Relaxed structures from a DFT study of interstitial H in amorphous In-Sn oxide (In:Sn = 9:1)

They can include metastable forms and reference structures, such as a clean host or a free molecule. Learned potentials proposed many of the starting structures, and made any amorphous part.

A periodic cell (HIn54O93Sn6, charge +1), relaxed in r2SCAN:
154
Lattice="12.5471 0 0 0 12.5471 0 0 0 12.5471" pbc="T T T"
In 4.902 4.663 0.246
Sn 10.854 5.038 0.239
O 2.099 11.193 0.316
O 11.619 0.108 0.418
In 3.764 1.647 0.596
O 12.381 3.729 0.865
O 1.628 1.396 1.023
O 7.8 1.792 1.22
O 7.033 4.873 1.158
O 11.921 6.57 1.181
O 9.322 11.225 1.23
O 9.402 7.956 1.296
In 4.993 11.286 1.291
O 3.752 9.488 1.406
O 12.096 9.768 1.447
O 6.395 7.901 1.54
Sn 1.586 9.534 1.468
In 7.959 9.526 1.488
In 1.308 5.972 1.572
O 4.758 3.147 1.717
In 11.988 1.893 1.758
O 4.071 5.902 1.75
O 9.755 4.928 1.929
Sn 11.157 11.514 2.148
In 8.114 6.383 2.161
O 4.055 0.295 2.309
O 6.765 11.196 2.308
O 1.995 7.782 2.368
In 8.21 0.264 2.539
In 6.821 3.212 2.485
In 11.099 8.052 2.531
In 4.507 7.856 2.604
In 2.055 0.054 2.817
O 10.268 0.787 2.751
O 0.049 0.174 3.147
O 1.688 10.544 3.191
In 3.772 4.554 3.364
O 1.623 5.257 3.502
O 8.155 9.253 3.547
O 11.962 2.913 3.584
O 6.64 1.469 3.739
O 10.84 10.328 3.73
O 2.915 2.644 3.901
In 10.301 4.311 3.856
O 8.257 3.775 3.995
O 10.055 6.742 4.023
O 7.22 6.527 4.136
O 12.467 8.132 4.181
In 4.601 1.201 4.254
O 3.833 6.753 4.346
O 4.946 9.223 4.336
O 5.524 4.05 4.368
In 6.749 10.559 4.419
In 1.815 7.249 4.503
O 8.448 12.231 4.611
In 0.225 10.257 4.7
In 1.118 3.665 4.814
O 2.786 12.452 4.803
In 11.579 1.139 4.868
In 8.543 7.951 5.098
In 7.977 1.656 5.437
Sn 7.19 4.913 5.369
O 5.452 11.881 5.353
O 11.671 4.745 5.464
O 9.978 2.28 5.588
In 3.714 10.606 5.567
In 9.755 10.892 5.608
In 11.413 6.869 5.697
O 1.894 9.501 5.801
O 11.702 11.778 5.885
O 0.629 2.043 6.042
In 4.893 7.512 5.971
O 2.716 4.504 6.092
O 10.36 8.793 6.056
O 7.903 9.966 6.084
O 4.507 1.665 6.325
O 8.985 5.11 6.389
O 0.884 6.843 6.375
O 6.937 3.231 6.513
In 4.622 3.735 6.495
In 2.426 0.993 6.582
O 5.67 5.664 6.638
In 10.608 3.743 7.027
O 7.649 7.453 6.973
O 5.166 9.351 7.07
O 7.548 0.872 7.396
O 3.53 11.809 7.424
In 5.571 12.529 7.43
O 3.275 7.426 7.452
In 1.305 8.517 7.605
In 2.118 5.538 7.788
O 10.845 6.814 7.804
In 7.209 9.302 7.917
O 9.794 11.072 7.922
O 0.948 0.193 8.054
H 6.324 7.216 8.137
O 11.073 2.069 8.24
O 2.589 2.406 8.235
In 10.335 8.891 8.159
O 0.32 4.462 8.285
In 8.732 6.107 8.256
O 12.204 9.664 8.406
In 0.572 2.332 8.539
In 11.699 11.85 8.49
In 6.991 2.789 8.587
O 5.048 3.573 8.629
O 6.831 11.124 8.79
In 4.148 8.807 8.852
O 10.184 4.581 9.028
O 5.927 7.5 8.994
In 8.546 12.491 9.017
O 0.991 6.961 9.233
In 2.357 11.632 9.209
O 8.764 8.181 9.338
O 2.13 9.455 9.284
O 5.567 0.955 9.411
O 7.422 4.895 9.369
Sn 11.797 5.86 9.382
In 5.34 5.478 9.488
O 3.266 5.448 9.596
In 3.886 2.188 9.848
O 8.334 2.008 9.929
O 4.189 10.704 9.917
O 10.433 0.237 10.055
In 10.427 2.561 10.202
O 11.28 7.589 10.441
O 0.417 11.379 10.367
In 0.038 9.317 10.602
O 2.754 0.553 10.701
O 0.163 2.133 10.713
In 5.872 11.668 10.651
In 2.319 6.838 10.884
O 4.074 8.04 10.938
O 12.146 4.994 11.148
O 7.912 12.197 11.187
O 10.562 9.871 11.252
Sn 9.528 8.126 11.36
O 6.183 3.33 11.464
O 5.904 6.007 11.483
In 7.828 4.679 11.567
O 3.339 3.138 11.688
In 3.333 9.888 11.681
In 0.951 0.252 11.816
In 7.181 1.558 11.838
In 1.198 3.64 11.764
O 9.316 6.162 11.792
In 9.934 11.748 11.801
O 9.695 3.525 11.905
O 7.824 8.986 11.897
In 5.964 8.036 12.002
O 1.515 8.61 12.017
O 5.493 10.172 12.133
O 5.328 0.409 12.371
O 2.168 5.422 12.364

A periodic cell (HIn54O93Sn6, charge +1), relaxed in HSE06:
154
Lattice="12.5471 0 0 0 12.5471 0 0 0 12.5471" pbc="T T T"
Sn 10.858 5.035 0.243
In 4.982 4.682 0.29
O 2.092 11.177 0.298
O 11.617 0.084 0.408
In 3.763 1.67 0.606
O 12.345 3.678 0.839
O 1.642 1.369 1.019
O 7.775 1.766 1.232
O 7.054 4.862 1.182
O 11.933 6.539 1.209
O 9.323 11.204 1.223
In 5.014 11.305 1.281
O 9.381 7.929 1.407
O 3.753 9.513 1.405
O 12.106 9.751 1.447
Sn 1.587 9.539 1.452
In 7.971 9.503 1.529
In 1.332 5.99 1.569
O 6.365 7.917 1.551
O 4.778 3.152 1.711
O 4.067 5.905 1.748
In 11.977 1.871 1.763
O 9.773 4.919 1.933
Sn 11.16 11.499 2.131
In 8.133 6.36 2.17
O 4.053 0.296 2.301
O 6.766 11.188 2.316
O 2.002 7.796 2.356
In 8.215 0.246 2.543
In 6.838 3.196 2.505
In 11.116 8.031 2.541
In 4.491 7.883 2.604
O 10.268 0.761 2.726
In 2.055 0.032 2.799
O 0.05 0.18 3.115
O 1.669 10.544 3.174
In 3.79 4.569 3.361
O 1.628 5.259 3.495
O 11.955 2.909 3.584
O 8.12 9.262 3.586
O 10.837 10.31 3.698
O 6.63 1.472 3.761
O 2.942 2.685 3.9
In 10.319 4.327 3.854
O 8.281 3.761 4.007
O 7.279 6.507 4.132
O 10.093 6.719 4.064
O 12.478 8.126 4.179
In 4.59 1.207 4.253
O 3.82 6.776 4.335
O 5.543 4.07 4.35
O 4.923 9.236 4.354
In 6.737 10.564 4.443
In 1.805 7.235 4.492
O 8.443 12.234 4.605
In 0.214 10.245 4.678
In 1.138 3.659 4.807
O 2.792 12.47 4.786
In 11.59 1.138 4.86
In 8.563 7.949 5.095
In 7.977 1.649 5.446
Sn 7.2 4.906 5.36
O 5.441 11.878 5.37
O 11.669 4.726 5.483
O 9.979 2.229 5.618
In 3.697 10.62 5.562
In 9.761 10.897 5.582
In 11.427 6.857 5.714
O 1.878 9.532 5.806
O 11.698 11.768 5.809
O 0.648 2.034 6.013
In 4.857 7.515 5.974
O 10.371 8.801 6.036
O 2.724 4.507 6.115
O 7.919 9.991 6.097
O 4.491 1.68 6.316
O 8.97 5.081 6.407
O 0.891 6.856 6.371
O 6.925 3.232 6.511
In 4.634 3.746 6.494
In 2.417 0.989 6.582
O 5.683 5.681 6.594
In 10.583 3.728 7.018
O 7.694 7.471 6.976
O 5.166 9.331 7.08
In 5.555 0.002 7.427
O 7.527 0.879 7.402
O 3.264 7.438 7.447
O 3.521 11.82 7.414
In 1.301 8.528 7.597
In 2.125 5.554 7.797
O 10.852 6.828 7.806
In 7.19 9.307 7.893
O 9.82 11.095 7.92
O 0.915 0.182 8.056
H 6.307 7.2 8.117
In 10.325 8.906 8.118
O 2.576 2.372 8.24
In 8.74 6.106 8.243
O 11.082 2.109 8.262
O 0.363 4.472 8.332
O 12.192 9.643 8.426
In 0.572 2.333 8.556
In 6.981 2.797 8.583
O 5.048 3.582 8.638
In 11.7 11.829 8.565
O 6.834 11.124 8.789
In 4.146 8.799 8.856
O 10.195 4.605 9.012
O 5.918 7.481 8.973
In 8.538 12.494 9.008
O 0.994 6.974 9.245
O 2.141 9.469 9.247
In 2.349 11.625 9.191
O 8.777 8.197 9.322
O 5.541 0.955 9.402
O 7.429 4.91 9.373
Sn 11.808 5.864 9.382
In 5.351 5.474 9.523
O 3.289 5.49 9.586
In 3.863 2.173 9.846
O 8.322 2.016 9.916
O 4.186 10.698 9.916
O 10.407 0.24 10.067
In 10.413 2.573 10.199
O 0.407 11.357 10.378
O 11.282 7.573 10.455
In 0.028 9.298 10.606
In 5.86 11.68 10.636
O 2.727 0.53 10.669
O 0.162 2.129 10.712
In 2.331 6.841 10.884
O 4.081 8.052 10.945
O 12.121 4.987 11.148
O 10.548 9.861 11.247
O 7.897 12.216 11.18
Sn 9.516 8.125 11.295
O 6.214 3.354 11.488
O 5.922 6.027 11.502
In 7.851 4.697 11.554
O 3.31 3.115 11.675
In 3.34 9.897 11.679
In 0.953 0.244 11.811
In 7.171 1.564 11.845
In 1.176 3.639 11.763
O 9.315 6.191 11.831
In 9.915 11.733 11.8
O 9.685 3.551 11.883
O 7.843 8.948 11.941
In 5.962 8.056 12.026
O 1.523 8.615 11.999
O 5.495 10.191 12.126
O 2.123 5.427 12.349
O 5.312 0.426 12.358

A periodic cell (HIn54O93Sn6, charge +1), relaxed in r2SCAN:
154
Lattice="12.5471 0 0 0 12.5471 0 0 0 12.5471" pbc="T T T"
In 4.896 4.653 0.184
Sn 10.82 5.012 0.254
O 11.616 0.083 0.444
O 2.081 11.207 0.366
In 3.782 1.636 0.593
O 12.332 3.706 0.895
O 1.633 1.428 1.017
O 7.025 4.831 1.132
O 7.849 1.736 1.23
O 11.894 6.547 1.202
O 9.322 11.193 1.253
In 5.03 11.287 1.3
O 6.403 7.861 1.438
O 9.376 7.911 1.396
O 3.749 9.529 1.45
Sn 1.564 9.525 1.49
In 7.923 9.491 1.484
O 12.074 9.738 1.478
In 1.29 5.985 1.583
O 4.782 3.143 1.709
O 4.076 5.879 1.72
In 11.997 1.854 1.766
O 9.738 4.925 1.965
In 8.043 6.362 2.135
Sn 11.153 11.485 2.172
O 4.063 0.295 2.315
O 6.773 11.179 2.348
In 6.846 3.163 2.437
O 2.023 7.775 2.368
In 8.219 0.221 2.582
In 4.546 7.843 2.553
In 11.081 8.025 2.556
In 2.072 0.017 2.817
O 10.272 0.759 2.805
O 0.066 0.16 3.134
O 1.662 10.521 3.22
In 3.771 4.53 3.319
O 1.635 5.253 3.502
O 11.984 2.885 3.588
O 8.14 9.258 3.559
O 6.652 1.47 3.752
In 10.305 4.212 3.85
O 10.829 10.317 3.765
O 2.914 2.632 3.892
O 8.214 3.778 4.002
O 7.192 6.527 4.143
O 10.023 6.649 4.215
O 12.482 8.094 4.153
In 4.609 1.196 4.267
O 3.878 6.741 4.329
O 4.951 9.214 4.331
O 5.444 4.015 4.435
In 1.868 7.252 4.492
In 6.747 10.536 4.473
In 0.206 10.233 4.732
O 8.443 12.231 4.67
In 1.145 3.648 4.808
O 2.792 12.439 4.813
In 11.598 1.111 4.867
In 8.549 7.997 5.112
Sn 7.062 4.905 5.332
O 5.453 11.875 5.366
In 7.994 1.684 5.46
O 11.685 4.742 5.462
O 10.018 2.317 5.592
In 3.721 10.589 5.585
H 9.428 5.66 5.738
In 11.518 6.904 5.714
In 9.746 10.901 5.662
O 1.897 9.471 5.798
O 11.716 11.779 5.898
O 0.632 2.041 6.049
In 4.877 7.52 5.991
O 2.703 4.501 6.108
O 10.438 8.829 6.051
O 7.895 9.912 6.163
O 4.519 1.644 6.339
O 8.991 5.029 6.341
O 0.955 6.843 6.378
O 6.978 3.269 6.537
In 2.435 0.976 6.598
In 4.574 3.702 6.561
O 5.635 5.673 6.716
O 7.773 7.357 6.951
In 10.858 3.65 7.066
O 5.126 9.344 7.07
O 7.554 0.876 7.403
O 3.541 11.792 7.447
In 5.596 12.482 7.449
O 3.309 7.419 7.505
In 1.349 8.514 7.628
In 2.15 5.524 7.819
O 10.871 6.79 7.796
O 9.832 11.086 7.93
In 7.13 9.113 7.996
O 0.989 0.189 8.076
In 10.354 8.906 8.139
O 2.647 2.424 8.247
O 11.167 1.978 8.295
O 0.319 4.41 8.273
In 8.784 6.112 8.303
O 12.228 9.655 8.419
In 11.72 11.875 8.518
In 6.989 2.777 8.611
In 0.66 2.287 8.66
O 5.088 3.632 8.656
O 6.838 11.072 8.782
In 4.171 8.813 8.93
O 10.211 4.529 8.966
In 8.539 12.449 9.02
O 1.015 6.902 9.231
O 7.458 4.904 9.334
In 5.445 5.705 9.261
O 8.85 8.137 9.349
O 2.137 9.44 9.316
In 2.388 11.64 9.252
O 5.582 0.947 9.413
Sn 11.815 5.829 9.396
O 6.015 7.842 9.358
O 3.366 5.497 9.576
O 8.354 1.978 9.918
In 3.954 2.242 9.88
O 4.163 10.714 9.998
O 10.428 0.208 10.091
In 10.429 2.519 10.223
O 0.443 11.389 10.374
O 11.343 7.548 10.471
In 0.08 9.317 10.604
O 2.752 0.616 10.714
In 5.893 11.638 10.654
O 0.158 2.105 10.773
In 2.334 6.807 10.897
O 12.108 4.918 11.148
O 4 8.022 11.073
O 7.924 12.167 11.194
Sn 9.587 8.108 11.343
O 10.616 9.851 11.258
O 5.923 5.947 11.404
O 6.199 3.259 11.457
In 7.794 4.674 11.531
O 3.354 3.165 11.719
In 6.053 8.024 11.749
In 0.961 0.237 11.845
In 7.219 1.524 11.847
In 1.187 3.598 11.841
O 9.31 6.157 11.804
In 3.357 9.871 11.775
In 9.933 11.705 11.824
O 9.658 3.517 11.896
O 7.914 8.997 11.902
O 1.488 8.615 12.065
O 5.55 10.146 12.15
O 5.344 0.389 12.383
O 2.112 5.405 12.372

A periodic cell (HIn54O93Sn6, charge +1), relaxed in HSE06:
154
Lattice="12.5471 0 0 0 12.5471 0 0 0 12.5471" pbc="T T T"
In 4.951 4.655 0.212
Sn 10.829 5.012 0.259
O 2.09 11.191 0.343
O 11.617 0.069 0.432
In 3.785 1.648 0.611
O 12.315 3.668 0.867
O 1.652 1.398 1.017
O 7.831 1.702 1.237
O 7.046 4.825 1.157
O 11.911 6.525 1.218
O 9.329 11.171 1.245
In 5.05 11.294 1.295
O 3.755 9.538 1.448
O 6.383 7.874 1.457
O 9.355 7.878 1.539
Sn 1.576 9.532 1.471
In 7.939 9.462 1.532
O 12.093 9.736 1.456
In 1.315 5.996 1.575
O 4.807 3.142 1.709
O 4.073 5.874 1.719
In 11.998 1.839 1.764
O 9.767 4.907 1.973
In 8.066 6.324 2.176
Sn 11.162 11.48 2.152
O 4.065 0.288 2.314
In 6.867 3.141 2.44
O 2.011 7.787 2.358
O 6.777 11.17 2.355
In 11.124 8.039 2.532
In 8.226 0.2 2.588
In 4.543 7.859 2.559
In 2.077 0.005 2.816
O 10.275 0.733 2.784
O 0.071 0.167 3.102
O 1.64 10.524 3.197
In 3.785 4.532 3.314
O 1.644 5.248 3.49
O 11.977 2.879 3.581
O 8.117 9.28 3.607
O 10.837 10.293 3.719
O 6.648 1.477 3.772
O 2.931 2.654 3.885
In 10.313 4.21 3.862
O 8.217 3.784 3.999
O 7.206 6.515 4.15
O 12.47 8.071 4.148
In 4.604 1.198 4.273
O 10.005 6.581 4.304
O 3.861 6.771 4.322
O 4.935 9.231 4.346
O 5.437 4.032 4.448
In 1.849 7.234 4.476
In 6.734 10.54 4.503
In 0.196 10.221 4.708
O 8.445 12.238 4.67
In 1.159 3.639 4.803
O 2.803 12.447 4.806
In 11.601 1.112 4.851
In 8.555 7.992 5.115
Sn 7.062 4.899 5.33
O 5.447 11.876 5.388
In 7.994 1.68 5.471
O 11.707 4.715 5.478
O 10.018 2.303 5.597
In 3.713 10.596 5.59
In 9.748 10.898 5.633
H 9.409 5.654 5.701
In 11.519 6.883 5.726
O 1.877 9.501 5.799
O 11.703 11.769 5.817
O 0.649 2.021 6.015
In 4.847 7.516 5.996
O 10.444 8.836 6.028
O 2.7 4.496 6.133
O 7.906 9.93 6.181
O 4.501 1.659 6.335
O 8.984 5.035 6.332
O 0.954 6.861 6.368
O 6.98 3.271 6.54
In 2.425 0.97 6.599
In 4.577 3.713 6.562
O 5.642 5.684 6.694
O 7.797 7.38 6.957
In 10.845 3.651 7.062
O 5.117 9.328 7.072
O 7.538 0.884 7.41
O 3.532 11.805 7.443
O 3.292 7.432 7.497
In 5.582 12.503 7.452
In 1.345 8.527 7.616
In 2.147 5.543 7.822
O 10.881 6.806 7.798
O 9.856 11.108 7.926
In 7.109 9.12 7.982
O 0.955 0.177 8.079
In 10.346 8.921 8.096
O 11.168 2.019 8.313
O 2.63 2.393 8.255
O 0.344 4.42 8.303
In 8.79 6.112 8.276
O 12.217 9.636 8.438
In 6.981 2.79 8.612
In 11.72 11.849 8.59
In 0.653 2.284 8.671
O 5.086 3.637 8.663
O 6.833 11.08 8.78
O 10.216 4.557 8.944
In 4.167 8.81 8.931
In 8.532 12.453 9.009
O 1.019 6.909 9.24
In 2.38 11.634 9.239
O 7.465 4.928 9.337
In 5.457 5.712 9.289
O 8.86 8.153 9.322
O 2.145 9.452 9.282
O 5.562 0.952 9.414
Sn 11.824 5.833 9.393
O 6.007 7.847 9.354
O 3.385 5.536 9.559
O 8.344 1.985 9.907
In 3.932 2.229 9.876
O 4.158 10.712 9.995
O 10.408 0.213 10.1
In 10.413 2.531 10.219
O 0.437 11.37 10.388
O 11.344 7.539 10.473
In 0.072 9.301 10.607
In 5.881 11.648 10.642
O 2.729 0.6 10.683
O 0.166 2.106 10.772
In 2.348 6.811 10.892
O 12.09 4.919 11.144
O 4.005 8.03 11.081
O 10.601 9.843 11.246
O 7.913 12.18 11.183
Sn 9.575 8.107 11.27
O 5.938 5.962 11.426
O 6.24 3.281 11.486
In 7.816 4.698 11.532
O 3.348 3.15 11.717
In 0.971 0.231 11.843
In 7.21 1.524 11.85
In 1.175 3.603 11.831
O 9.319 6.187 11.842
In 6.049 8.035 11.786
In 3.367 9.877 11.769
In 9.918 11.692 11.821
O 9.657 3.544 11.874
O 1.496 8.619 12.046
O 7.934 8.943 11.953
O 5.551 10.16 12.141
O 5.33 0.398 12.376
O 2.078 5.411 12.352

A periodic cell (HIn54O93Sn6, charge +1), relaxed in r2SCAN:
154
Lattice="12.5471 0 0 0 12.5471 0 0 0 12.5471" pbc="T T T"
In 4.852 4.663 0.222
Sn 10.893 5.046 0.256
O 11.62 0.103 0.439
O 2.094 11.2 0.366
In 3.78 1.622 0.595
O 12.38 3.725 0.911
O 1.641 1.429 1.017
O 7.799 1.788 1.233
O 11.945 6.564 1.217
O 9.327 11.212 1.231
O 6.991 4.87 1.258
O 9.433 7.966 1.253
In 5.019 11.274 1.313
O 6.427 7.871 1.43
Sn 1.578 9.528 1.506
O 3.755 9.515 1.46
In 7.938 9.516 1.452
O 12.09 9.764 1.457
In 1.328 5.969 1.63
O 4.76 3.14 1.698
In 11.967 1.886 1.783
O 4.084 5.891 1.768
O 9.725 4.961 1.905
In 8.087 6.442 2.162
Sn 11.157 11.502 2.169
O 4.06 0.286 2.318
O 6.783 11.173 2.331
O 2.033 7.781 2.395
In 6.793 3.175 2.529
In 11.101 8.065 2.544
In 8.209 0.245 2.55
In 4.572 7.843 2.582
In 2.063 0.034 2.826
O 10.261 0.762 2.781
O 0.057 0.194 3.136
O 1.658 10.537 3.227
In 3.796 4.546 3.387
O 1.656 5.255 3.548
O 8.151 9.187 3.522
O 11.936 2.919 3.605
O 10.837 10.299 3.739
O 6.642 1.424 3.759
In 10.315 4.37 3.841
O 2.945 2.637 3.936
O 8.307 3.698 4.001
O 10.095 6.732 4.028
O 7.249 6.487 4.135
O 12.503 8.106 4.186
In 4.606 1.154 4.285
O 4.987 9.197 4.322
O 5.563 4.015 4.357
O 3.901 6.737 4.375
In 1.886 7.27 4.534
In 6.779 10.508 4.453
O 8.441 12.18 4.621
In 0.218 10.215 4.74
In 1.131 3.655 4.838
O 2.801 12.42 4.817
In 11.591 1.123 4.882
In 8.57 7.938 5.107
Sn 7.238 4.856 5.34
O 5.46 11.837 5.364
In 7.987 1.605 5.458
O 11.696 4.731 5.481
In 3.737 10.551 5.578
In 9.753 10.878 5.636
O 9.983 2.179 5.679
In 11.475 6.859 5.699
O 1.927 9.432 5.804
O 11.723 11.75 5.879
O 0.646 2.02 6.045
In 4.96 7.46 6.029
O 10.404 8.788 6.05
O 2.74 4.488 6.118
O 7.907 9.916 6.157
O 9.046 5.094 6.34
O 4.528 1.621 6.36
O 0.946 6.823 6.394
O 6.958 3.188 6.52
In 4.624 3.687 6.524
In 2.437 0.962 6.6
O 5.717 5.579 6.646
O 7.652 7.386 6.909
In 10.606 3.714 7.028
O 5.114 9.322 7.073
O 7.529 0.807 7.407
O 3.528 11.769 7.449
In 5.583 12.417 7.448
O 3.359 7.337 7.547
In 1.345 8.483 7.637
In 2.139 5.502 7.829
O 10.944 6.853 7.811
H 6.797 5.135 7.91
O 9.842 11.095 7.923
In 7.124 9.111 8.005
O 0.968 0.198 8.085
In 10.358 8.946 8.144
O 2.6 2.413 8.229
In 8.873 6.202 8.181
O 11.099 2.093 8.284
O 0.327 4.454 8.311
O 12.239 9.663 8.423
In 11.729 11.856 8.535
In 0.594 2.331 8.579
In 6.897 2.661 8.595
O 5.037 3.641 8.684
O 7.237 5.016 8.8
O 6.831 11.052 8.802
In 4.161 8.806 8.933
O 10.153 4.626 9.04
In 8.549 12.443 9.019
O 0.999 6.952 9.262
O 8.851 8.137 9.325
O 2.143 9.441 9.3
In 2.375 11.632 9.253
O 5.56 0.945 9.408
Sn 11.813 5.848 9.411
O 5.984 7.822 9.396
In 5.277 5.708 9.474
O 3.242 5.427 9.675
In 3.887 2.217 9.848
O 8.337 2.013 9.903
O 4.161 10.704 10.003
O 10.434 0.237 10.072
In 10.418 2.55 10.221
O 0.441 11.38 10.39
O 11.333 7.541 10.537
In 0.061 9.311 10.613
O 2.759 0.591 10.726
O 0.176 2.121 10.745
In 5.893 11.623 10.664
In 2.254 6.813 10.957
O 3.983 7.971 11.099
O 12.174 4.96 11.167
O 10.588 9.87 11.206
O 7.931 12.18 11.181
O 6.287 3.318 11.444
Sn 9.578 8.107 11.391
O 6 5.921 11.463
O 3.392 3.151 11.708
In 0.959 0.248 11.847
In 7.199 1.516 11.844
In 1.217 3.592 11.831
O 9.313 6.119 11.771
In 6.051 8.032 11.754
In 3.354 9.852 11.775
In 9.955 11.726 11.811
In 7.864 4.61 11.872
O 7.892 9.026 11.857
O 9.737 3.488 11.959
O 1.479 8.616 12.072
O 5.535 10.143 12.159
O 5.351 0.385 12.379
O 2.17 5.378 12.427

A periodic cell (HIn54O93Sn6, charge +1), relaxed in HSE06:
154
Lattice="12.5471 0 0 0 12.5471 0 0 0 12.5471" pbc="T T T"
In 4.893 4.659 0.241
Sn 10.9 5.041 0.263
O 2.089 11.185 0.346
O 11.619 0.08 0.43
In 3.78 1.635 0.61
O 12.348 3.672 0.883
O 1.662 1.397 1.019
O 7.775 1.761 1.245
O 11.961 6.529 1.245
O 9.329 11.193 1.222
O 7.006 4.862 1.277
In 5.038 11.285 1.306
O 6.402 7.88 1.445
O 9.409 7.937 1.363
Sn 1.578 9.534 1.489
O 3.757 9.534 1.452
In 7.952 9.493 1.492
O 12.098 9.746 1.46
In 1.362 5.989 1.627
O 4.78 3.139 1.694
In 11.949 1.865 1.787
O 4.069 5.887 1.758
O 9.74 4.952 1.908
In 8.094 6.426 2.173
Sn 11.157 11.486 2.153
O 4.058 0.279 2.315
O 6.787 11.165 2.336
O 2.039 7.798 2.387
In 6.806 3.162 2.544
In 8.21 0.228 2.556
In 4.556 7.865 2.577
In 11.117 8.039 2.551
In 2.061 0.018 2.815
O 10.258 0.736 2.755
O 0.055 0.196 3.109
O 1.641 10.54 3.206
In 3.813 4.559 3.382
O 1.662 5.26 3.543
O 11.926 2.913 3.604
O 8.117 9.2 3.564
O 10.831 10.286 3.71
O 6.632 1.427 3.779
In 10.327 4.379 3.838
O 2.97 2.675 3.935
O 8.326 3.691 4.009
O 7.301 6.472 4.139
O 10.129 6.71 4.065
O 12.509 8.1 4.183
In 4.596 1.157 4.287
O 5.582 4.04 4.338
O 4.961 9.214 4.327
O 3.889 6.758 4.36
In 1.877 7.268 4.525
In 6.765 10.509 4.479
O 8.434 12.182 4.619
In 0.207 10.206 4.714
In 1.151 3.653 4.831
O 2.805 12.434 4.805
In 11.602 1.122 4.875
In 8.59 7.938 5.104
Sn 7.247 4.848 5.334
O 5.449 11.833 5.382
In 7.984 1.598 5.465
O 11.695 4.712 5.496
In 3.723 10.561 5.573
In 9.755 10.882 5.613
O 9.984 2.131 5.704
In 11.49 6.846 5.71
O 1.912 9.453 5.8
O 11.715 11.74 5.811
O 0.665 2.011 6.011
In 4.917 7.456 6.031
O 10.417 8.797 6.032
O 2.748 4.488 6.144
O 7.919 9.936 6.172
O 4.51 1.634 6.351
O 9.033 5.059 6.355
O 0.952 6.837 6.389
O 6.943 3.186 6.515
In 4.634 3.695 6.527
In 2.427 0.958 6.602
O 5.731 5.596 6.616
O 7.715 7.405 6.917
In 10.585 3.697 7.014
O 5.117 9.299 7.071
O 7.511 0.812 7.411
O 3.519 11.777 7.44
In 5.569 12.431 7.447
O 3.342 7.357 7.536
In 1.34 8.495 7.629
In 2.15 5.523 7.835
O 10.954 6.861 7.809
H 6.79 5.158 7.893
O 9.863 11.111 7.925
In 7.111 9.112 7.987
O 0.935 0.189 8.087
In 10.352 8.955 8.104
O 2.59 2.376 8.24
In 8.889 6.195 8.167
O 11.11 2.138 8.306
O 0.378 4.463 8.361
O 12.227 9.644 8.446
In 0.596 2.332 8.603
In 6.885 2.662 8.587
In 11.728 11.834 8.603
O 5.037 3.639 8.691
O 7.228 5.039 8.779
O 6.826 11.055 8.797
In 4.162 8.807 8.933
O 10.166 4.649 9.025
In 8.54 12.443 9.009
In 2.367 11.629 9.239
O 1.003 6.965 9.273
O 8.869 8.145 9.312
O 2.156 9.456 9.261
O 5.543 0.948 9.402
Sn 11.827 5.85 9.409
O 5.978 7.83 9.396
In 5.304 5.712 9.501
O 3.277 5.478 9.659
O 8.325 2.02 9.887
In 3.873 2.207 9.851
O 4.156 10.706 10.002
O 10.412 0.241 10.08
In 10.395 2.565 10.216
O 0.437 11.362 10.402
O 11.333 7.53 10.54
In 0.05 9.296 10.619
O 2.739 0.577 10.698
O 0.185 2.118 10.75
In 5.882 11.634 10.651
In 2.272 6.824 10.95
O 3.987 7.99 11.108
O 12.145 4.952 11.166
O 10.576 9.859 11.21
O 7.919 12.196 11.17
Sn 9.563 8.102 11.32
O 6.318 3.335 11.472
O 6.006 5.934 11.484
O 3.382 3.144 11.709
In 0.966 0.243 11.845
In 1.197 3.597 11.828
O 9.317 6.143 11.809
In 6.043 8.045 11.781
In 3.36 9.866 11.772
In 9.94 11.713 11.808
In 7.188 1.518 11.851
O 9.727 3.508 11.942
In 7.88 4.626 11.899
O 7.906 8.977 11.901
O 1.482 8.621 12.056
O 5.537 10.161 12.149
O 5.337 0.397 12.369
O 2.123 5.388 12.405
